Relaxed structures from a DFT study of MoNI adsorbed on Mo/N-terminated β-Mo2N(001)

They can include metastable forms and reference structures, such as a clean host or a free molecule. Learned potentials proposed many of the starting structures, and made any amorphous part.

A slab (IMo73N37), relaxed in rev-vdW-DF2 with the first 72 atoms held:
111
Lattice="12.0037 0 0 -3.0009 9.0027 0 0 0 27.5" pbc="T T F"
Mo 1.511 1.5 6
Mo 7.512 1.5 6
Mo -1.49 4.501 6
Mo 4.511 4.501 6
Mo 1.51 7.502 6
Mo 7.512 7.502 6
N 0.01 0 6.094
N 6.012 0 6.094
N 3.011 3.001 6.094
N 9.013 3.001 6.094
N 0.01 6.002 6.094
N 6.012 6.002 6.094
Mo 4.511 1.5 6.189
Mo 10.513 1.5 6.189
Mo 1.511 4.501 6.189
Mo 7.512 4.501 6.189
Mo -1.49 7.502 6.189
Mo 4.511 7.502 6.189
Mo 3.011 0 7.997
Mo 9.013 0 7.997
Mo 0.01 3.001 7.997
Mo 6.012 3.001 7.997
Mo 3.011 6.002 7.997
Mo 9.013 6.002 7.997
N 1.511 1.5 8.091
N 7.512 1.5 8.091
N -1.49 4.501 8.091
N 4.511 4.501 8.091
N 1.51 7.502 8.091
N 7.512 7.502 8.091
Mo 0.01 0 8.185
Mo 6.012 0 8.185
Mo 3.011 3.001 8.185
Mo 9.013 3.001 8.185
Mo 0.01 6.002 8.185
Mo 6.012 6.002 8.185
Mo 4.511 1.5 9.993
Mo 10.513 1.5 9.993
Mo 1.511 4.501 9.993
Mo 7.512 4.501 9.993
Mo -1.49 7.502 9.993
Mo 4.511 7.502 9.993
N 3.011 0 10.088
N 9.013 0 10.088
N 0.01 3.001 10.088
N 6.012 3.001 10.088
N 3.011 6.002 10.088
N 9.013 6.002 10.088
Mo 1.511 1.5 10.182
Mo 7.512 1.5 10.182
Mo -1.49 4.501 10.182
Mo 4.511 4.501 10.182
Mo 1.51 7.502 10.182
Mo 7.512 7.502 10.182
Mo 0.01 0 11.99
Mo 6.012 0 11.99
Mo 3.011 3.001 11.99
Mo 9.013 3.001 11.99
Mo 0.01 6.002 11.99
Mo 6.012 6.002 11.99
N 4.511 1.5 12.084
N 10.513 1.5 12.084
N 1.511 4.501 12.084
N 7.512 4.501 12.084
N -1.49 7.502 12.084
N 4.511 7.502 12.084
Mo 3.011 0 12.178
Mo 9.013 0 12.178
Mo 0.01 3.001 12.178
Mo 6.012 3.001 12.178
Mo 3.011 6.002 12.178
Mo 9.013 6.002 12.178
N 6.014 0.006 14.046
N 3.006 3.003 14.047
N 9.01 3.022 14.027
Mo 1.498 1.514 14.104
Mo 7.518 1.518 14.063
N 0.019 5.997 14.067
N 5.992 6.017 14.055
N -2.985 9 14.075
Mo 10.554 1.56 14.228
Mo -1.476 4.461 14.171
Mo 4.488 4.502 14.162
Mo 7.495 4.533 14.246
Mo 4.431 7.434 14.224
Mo 1.541 7.499 14.176
Mo 7.547 7.519 14.168
Mo 4.517 1.485 14.264
Mo 1.545 4.534 14.256
Mo -1.5 7.497 14.267
Mo 3.072 3.024 16.044
Mo 6.006 3.012 15.962
Mo 2.995 5.978 15.986
Mo 6.017 5.987 16.042
Mo 9.011 6.005 16.002
Mo 0.023 8.978 15.973
Mo 5.963 8.974 16.029
Mo 11.888 0.07 16.147
N 7.428 1.56 16.127
Mo -0.046 2.851 16.142
Mo 9.086 3.07 16.107
Mo -0.018 6.012 16.057
Mo 2.987 8.95 16.083
N 1.641 1.475 16.175
N 7.521 7.426 16.318
N 4.513 4.539 16.354
N -1.459 4.562 16.355
N 1.502 7.46 16.352
N -0.433 1.45 17.666
Mo 9.756 1.406 17.857
I 4.575 8.505 18.6

A slab (IMo73N37), relaxed in rev-vdW-DF2 with the first 72 atoms held:
111
Lattice="12.0037 0 0 -3.0009 9.0027 0 0 0 27.5" pbc="T T F"
Mo 1.511 1.5 6
Mo 7.512 1.5 6
Mo -1.49 4.501 6
Mo 4.511 4.501 6
Mo 1.51 7.502 6
Mo 7.512 7.502 6
N 0.01 0 6.094
N 6.012 0 6.094
N 3.011 3.001 6.094
N 9.013 3.001 6.094
N 0.01 6.002 6.094
N 6.012 6.002 6.094
Mo 4.511 1.5 6.189
Mo 10.513 1.5 6.189
Mo 1.511 4.501 6.189
Mo 7.512 4.501 6.189
Mo -1.49 7.502 6.189
Mo 4.511 7.502 6.189
Mo 3.011 0 7.997
Mo 9.013 0 7.997
Mo 0.01 3.001 7.997
Mo 6.012 3.001 7.997
Mo 3.011 6.002 7.997
Mo 9.013 6.002 7.997
N 1.511 1.5 8.091
N 7.512 1.5 8.091
N -1.49 4.501 8.091
N 4.511 4.501 8.091
N 1.51 7.502 8.091
N 7.512 7.502 8.091
Mo 0.01 0 8.185
Mo 6.012 0 8.185
Mo 3.011 3.001 8.185
Mo 9.013 3.001 8.185
Mo 0.01 6.002 8.185
Mo 6.012 6.002 8.185
Mo 4.511 1.5 9.993
Mo 10.513 1.5 9.993
Mo 1.511 4.501 9.993
Mo 7.512 4.501 9.993
Mo -1.49 7.502 9.993
Mo 4.511 7.502 9.993
N 3.011 0 10.088
N 9.013 0 10.088
N 0.01 3.001 10.088
N 6.012 3.001 10.088
N 3.011 6.002 10.088
N 9.013 6.002 10.088
Mo 1.511 1.5 10.182
Mo 7.512 1.5 10.182
Mo -1.49 4.501 10.182
Mo 4.511 4.501 10.182
Mo 1.51 7.502 10.182
Mo 7.512 7.502 10.182
Mo 0.01 0 11.99
Mo 6.012 0 11.99
Mo 3.011 3.001 11.99
Mo 9.013 3.001 11.99
Mo 0.01 6.002 11.99
Mo 6.012 6.002 11.99
N 4.511 1.5 12.084
N 10.513 1.5 12.084
N 1.511 4.501 12.084
N 7.512 4.501 12.084
N -1.49 7.502 12.084
N 4.511 7.502 12.084
Mo 3.011 0 12.178
Mo 9.013 0 12.178
Mo 0.01 3.001 12.178
Mo 6.012 3.001 12.178
Mo 3.011 6.002 12.178
Mo 9.013 6.002 12.178
N 9.028 2.982 14.047
N 6.025 5.992 14.05
N 5.998 0.013 14.05
Mo 7.485 1.498 14.128
N 2.996 3.022 14.051
Mo 4.527 4.517 14.149
N 0.011 6.005 14.056
Mo 7.517 7.471 14.125
N -2.988 8.998 14.051
Mo 1.5 1.509 14.156
Mo 10.568 1.543 14.25
Mo -1.475 4.49 14.156
Mo 1.517 7.524 14.152
Mo 4.5 7.492 14.238
Mo 4.509 1.523 14.254
Mo 1.469 4.472 14.262
Mo 7.511 4.482 14.251
Mo -1.492 7.496 14.261
Mo 0.043 0 16.044
Mo -0.001 2.988 15.978
Mo 3.013 2.96 16.042
Mo 6.006 3 15.979
Mo 9.003 3.037 16.036
Mo 2.973 5.974 16.049
Mo 9.01 5.992 15.976
Mo 0.006 9 15.979
Mo 9.024 0.001 16.106
Mo -0.029 5.997 16.051
Mo 5.909 6.094 16.116
Mo 3.111 8.911 16.118
N 1.5 1.508 16.348
N 7.492 1.557 16.258
N -1.483 4.483 16.348
N 4.512 4.456 16.261
N 1.451 7.526 16.261
N 7.578 7.463 16.253
Mo 4.554 7.545 17.894
N 5.804 8.788 18.067
I 2.712 5.713 18.91

A slab (IMo73N37), relaxed in rev-vdW-DF2 with the first 72 atoms held:
111
Lattice="12.0037 0 0 -3.0009 9.0027 0 0 0 27.5" pbc="T T F"
Mo 1.511 1.5 6
Mo 7.512 1.5 6
Mo -1.49 4.501 6
Mo 4.511 4.501 6
Mo 1.51 7.502 6
Mo 7.512 7.502 6
N 0.01 0 6.094
N 6.012 0 6.094
N 3.011 3.001 6.094
N 9.013 3.001 6.094
N 0.01 6.002 6.094
N 6.012 6.002 6.094
Mo 4.511 1.5 6.189
Mo 10.513 1.5 6.189
Mo 1.511 4.501 6.189
Mo 7.512 4.501 6.189
Mo -1.49 7.502 6.189
Mo 4.511 7.502 6.189
Mo 3.011 0 7.997
Mo 9.013 0 7.997
Mo 0.01 3.001 7.997
Mo 6.012 3.001 7.997
Mo 3.011 6.002 7.997
Mo 9.013 6.002 7.997
N 1.511 1.5 8.091
N 7.512 1.5 8.091
N -1.49 4.501 8.091
N 4.511 4.501 8.091
N 1.51 7.502 8.091
N 7.512 7.502 8.091
Mo 0.01 0 8.185
Mo 6.012 0 8.185
Mo 3.011 3.001 8.185
Mo 9.013 3.001 8.185
Mo 0.01 6.002 8.185
Mo 6.012 6.002 8.185
Mo 4.511 1.5 9.993
Mo 10.513 1.5 9.993
Mo 1.511 4.501 9.993
Mo 7.512 4.501 9.993
Mo -1.49 7.502 9.993
Mo 4.511 7.502 9.993
N 3.011 0 10.088
N 9.013 0 10.088
N 0.01 3.001 10.088
N 6.012 3.001 10.088
N 3.011 6.002 10.088
N 9.013 6.002 10.088
Mo 1.511 1.5 10.182
Mo 7.512 1.5 10.182
Mo -1.49 4.501 10.182
Mo 4.511 4.501 10.182
Mo 1.51 7.502 10.182
Mo 7.512 7.502 10.182
Mo 0.01 0 11.99
Mo 6.012 0 11.99
Mo 3.011 3.001 11.99
Mo 9.013 3.001 11.99
Mo 0.01 6.002 11.99
Mo 6.012 6.002 11.99
N 4.511 1.5 12.084
N 10.513 1.5 12.084
N 1.511 4.501 12.084
N 7.512 4.501 12.084
N -1.49 7.502 12.084
N 4.511 7.502 12.084
Mo 3.011 0 12.178
Mo 9.013 0 12.178
Mo 0.01 3.001 12.178
Mo 6.012 3.001 12.178
Mo 3.011 6.002 12.178
Mo 9.013 6.002 12.178
N 3.022 2.987 14.033
N 0.012 6.001 14.028
N 3.029 8.99 14.048
N -0.001 0.008 14.053
Mo 1.51 1.522 14.141
N 9.012 3 14.052
Mo -1.477 4.516 14.119
Mo 4.496 4.494 14.14
N 6.013 5.998 14.058
Mo 1.501 7.481 14.13
Mo 7.521 1.497 14.164
Mo 10.473 1.461 14.242
Mo 1.508 4.503 14.239
Mo 4.558 7.531 14.243
Mo 7.499 7.514 14.165
Mo 4.524 1.472 14.256
Mo 7.512 4.493 14.27
Mo -1.479 7.517 14.253
Mo 3.018 0.001 15.978
Mo 6.031 0.002 16.041
Mo 6.028 2.994 15.981
Mo 9.005 2.98 16.049
Mo 8.999 6.002 15.968
Mo -2.985 8.97 16.044
Mo 6.017 8.999 15.987
Mo 3.022 2.986 16.099
Mo 0.116 3.114 16.106
Mo 2.904 5.88 16.111
Mo 6.045 6.002 16.054
N 10.457 4.501 16.238
Mo 0.033 5.985 16.193
N 1.496 1.456 16.259
N 7.527 1.482 16.349
N 4.568 4.497 16.25
N 1.533 7.545 16.256
N 7.508 7.512 16.357
Mo 1.476 4.516 17.963
N 0.247 5.77 18.169
I 3.33 2.675 18.967

A slab (IMo73N37), relaxed in rev-vdW-DF2 with the first 72 atoms held:
111
Lattice="12.0037 0 0 -3.0009 9.0027 0 0 0 27.5" pbc="T T F"
Mo 1.511 1.5 6
Mo 7.512 1.5 6
Mo -1.49 4.501 6
Mo 4.511 4.501 6
Mo 1.51 7.502 6
Mo 7.512 7.502 6
N 0.01 0 6.094
N 6.012 0 6.094
N 3.011 3.001 6.094
N 9.013 3.001 6.094
N 0.01 6.002 6.094
N 6.012 6.002 6.094
Mo 4.511 1.5 6.189
Mo 10.513 1.5 6.189
Mo 1.511 4.501 6.189
Mo 7.512 4.501 6.189
Mo -1.49 7.502 6.189
Mo 4.511 7.502 6.189
Mo 3.011 0 7.997
Mo 9.013 0 7.997
Mo 0.01 3.001 7.997
Mo 6.012 3.001 7.997
Mo 3.011 6.002 7.997
Mo 9.013 6.002 7.997
N 1.511 1.5 8.091
N 7.512 1.5 8.091
N -1.49 4.501 8.091
N 4.511 4.501 8.091
N 1.51 7.502 8.091
N 7.512 7.502 8.091
Mo 0.01 0 8.185
Mo 6.012 0 8.185
Mo 3.011 3.001 8.185
Mo 9.013 3.001 8.185
Mo 0.01 6.002 8.185
Mo 6.012 6.002 8.185
Mo 4.511 1.5 9.993
Mo 10.513 1.5 9.993
Mo 1.511 4.501 9.993
Mo 7.512 4.501 9.993
Mo -1.49 7.502 9.993
Mo 4.511 7.502 9.993
N 3.011 0 10.088
N 9.013 0 10.088
N 0.01 3.001 10.088
N 6.012 3.001 10.088
N 3.011 6.002 10.088
N 9.013 6.002 10.088
Mo 1.511 1.5 10.182
Mo 7.512 1.5 10.182
Mo -1.49 4.501 10.182
Mo 4.511 4.501 10.182
Mo 1.51 7.502 10.182
Mo 7.512 7.502 10.182
Mo 0.01 0 11.99
Mo 6.012 0 11.99
Mo 3.011 3.001 11.99
Mo 9.013 3.001 11.99
Mo 0.01 6.002 11.99
Mo 6.012 6.002 11.99
N 4.511 1.5 12.084
N 10.513 1.5 12.084
N 1.511 4.501 12.084
N 7.512 4.501 12.084
N -1.49 7.502 12.084
N 4.511 7.502 12.084
Mo 3.011 0 12.178
Mo 9.013 0 12.178
Mo 0.01 3.001 12.178
Mo 6.012 3.001 12.178
Mo 3.011 6.002 12.178
Mo 9.013 6.002 12.178
N 3.006 3.011 14.043
N 9.037 2.965 14.042
N 6.032 6.001 14.043
N 5.997 0.008 14.07
Mo 7.508 1.476 14.124
Mo 4.51 4.52 14.089
N 0.002 5.997 14.058
Mo 1.483 7.573 14.143
N -2.982 8.994 14.073
Mo 1.498 1.524 14.164
Mo 1.441 4.426 14.221
Mo 7.533 4.438 14.226
Mo -1.49 4.49 14.162
Mo 4.549 7.524 14.206
Mo 7.471 7.526 14.187
Mo 4.515 1.501 14.263
Mo 10.558 1.516 14.258
Mo -1.479 7.498 14.27
Mo 2.99 0.006 15.995
Mo 0.006 2.995 15.992
Mo 3.003 2.955 16.036
Mo 9.082 3.002 16.035
Mo 6.036 3.076 16.002
Mo 0.038 5.977 16.05
Mo 2.942 6.005 15.991
Mo 9.057 5.995 15.98
Mo 0.042 0.003 16.069
Mo 6.224 5.964 16.095
Mo 3.115 8.852 16.143
Mo 5.881 8.941 16.133
N 7.501 1.611 16.194
N 4.451 4.504 16.166
N 7.617 7.543 16.334
N 1.41 7.55 16.31
N 1.491 1.52 16.359
N -1.46 4.501 16.35
N 4.512 8.505 17.67
Mo 4.478 6.686 17.752
I 6.528 4.626 18.588

A slab (IMo73N37), relaxed in rev-vdW-DF2 with the first 72 atoms held:
111
Lattice="12.0037 0 0 -3.0009 9.0027 0 0 0 27.5" pbc="T T F"
Mo 1.511 1.5 6
Mo 7.512 1.5 6
Mo -1.49 4.501 6
Mo 4.511 4.501 6
Mo 1.51 7.502 6
Mo 7.512 7.502 6
N 0.01 0 6.094
N 6.012 0 6.094
N 3.011 3.001 6.094
N 9.013 3.001 6.094
N 0.01 6.002 6.094
N 6.012 6.002 6.094
Mo 4.511 1.5 6.189
Mo 10.513 1.5 6.189
Mo 1.511 4.501 6.189
Mo 7.512 4.501 6.189
Mo -1.49 7.502 6.189
Mo 4.511 7.502 6.189
Mo 3.011 0 7.997
Mo 9.013 0 7.997
Mo 0.01 3.001 7.997
Mo 6.012 3.001 7.997
Mo 3.011 6.002 7.997
Mo 9.013 6.002 7.997
N 1.511 1.5 8.091
N 7.512 1.5 8.091
N -1.49 4.501 8.091
N 4.511 4.501 8.091
N 1.51 7.502 8.091
N 7.512 7.502 8.091
Mo 0.01 0 8.185
Mo 6.012 0 8.185
Mo 3.011 3.001 8.185
Mo 9.013 3.001 8.185
Mo 0.01 6.002 8.185
Mo 6.012 6.002 8.185
Mo 4.511 1.5 9.993
Mo 10.513 1.5 9.993
Mo 1.511 4.501 9.993
Mo 7.512 4.501 9.993
Mo -1.49 7.502 9.993
Mo 4.511 7.502 9.993
N 3.011 0 10.088
N 9.013 0 10.088
N 0.01 3.001 10.088
N 6.012 3.001 10.088
N 3.011 6.002 10.088
N 9.013 6.002 10.088
Mo 1.511 1.5 10.182
Mo 7.512 1.5 10.182
Mo -1.49 4.501 10.182
Mo 4.511 4.501 10.182
Mo 1.51 7.502 10.182
Mo 7.512 7.502 10.182
Mo 0.01 0 11.99
Mo 6.012 0 11.99
Mo 3.011 3.001 11.99
Mo 9.013 3.001 11.99
Mo 0.01 6.002 11.99
Mo 6.012 6.002 11.99
N 4.511 1.5 12.084
N 10.513 1.5 12.084
N 1.511 4.501 12.084
N 7.512 4.501 12.084
N -1.49 7.502 12.084
N 4.511 7.502 12.084
Mo 3.011 0 12.178
Mo 9.013 0 12.178
Mo 0.01 3.001 12.178
Mo 6.012 3.001 12.178
Mo 3.011 6.002 12.178
Mo 9.013 6.002 12.178
N 11.993 0.026 14.04
N -0.006 5.998 14.028
Mo 1.498 1.52 14.094
N 3.017 2.994 14.082
N 9.004 3.005 14.065
Mo 4.529 4.444 14.14
N 6.021 6.006 14.058
Mo 1.505 7.478 14.137
N 3.017 8.987 14.051
Mo 7.527 1.484 14.164
Mo -1.463 4.49 14.159
Mo 1.475 4.487 14.235
Mo -1.503 7.529 14.238
Mo 7.514 7.516 14.163
Mo 4.577 7.57 14.228
Mo 4.513 1.504 14.255
Mo 10.469 1.471 14.256
Mo 7.497 4.494 14.264
Mo 6.01 0.046 16.041
Mo 9.025 0.009 15.992
Mo 6.024 2.996 15.99
Mo 3.043 6.014 15.988
Mo 5.999 6.008 16.049
Mo 8.996 6.003 15.983
Mo 8.977 8.944 16.037
Mo 0.017 8.965 15.964
Mo 9.01 3.001 16.058
Mo 0.138 3.065 16.131
Mo -0.093 6.005 16.094
N 1.522 1.373 16.156
Mo 2.937 3.151 16.153
N 4.599 4.475 16.31
N 10.441 4.495 16.322
N 1.531 7.538 16.276
N 7.534 1.488 16.352
N 7.48 7.488 16.353
N 1.52 3.421 17.652
Mo 1.586 5.242 17.831
I 1.75 6.538 20.128
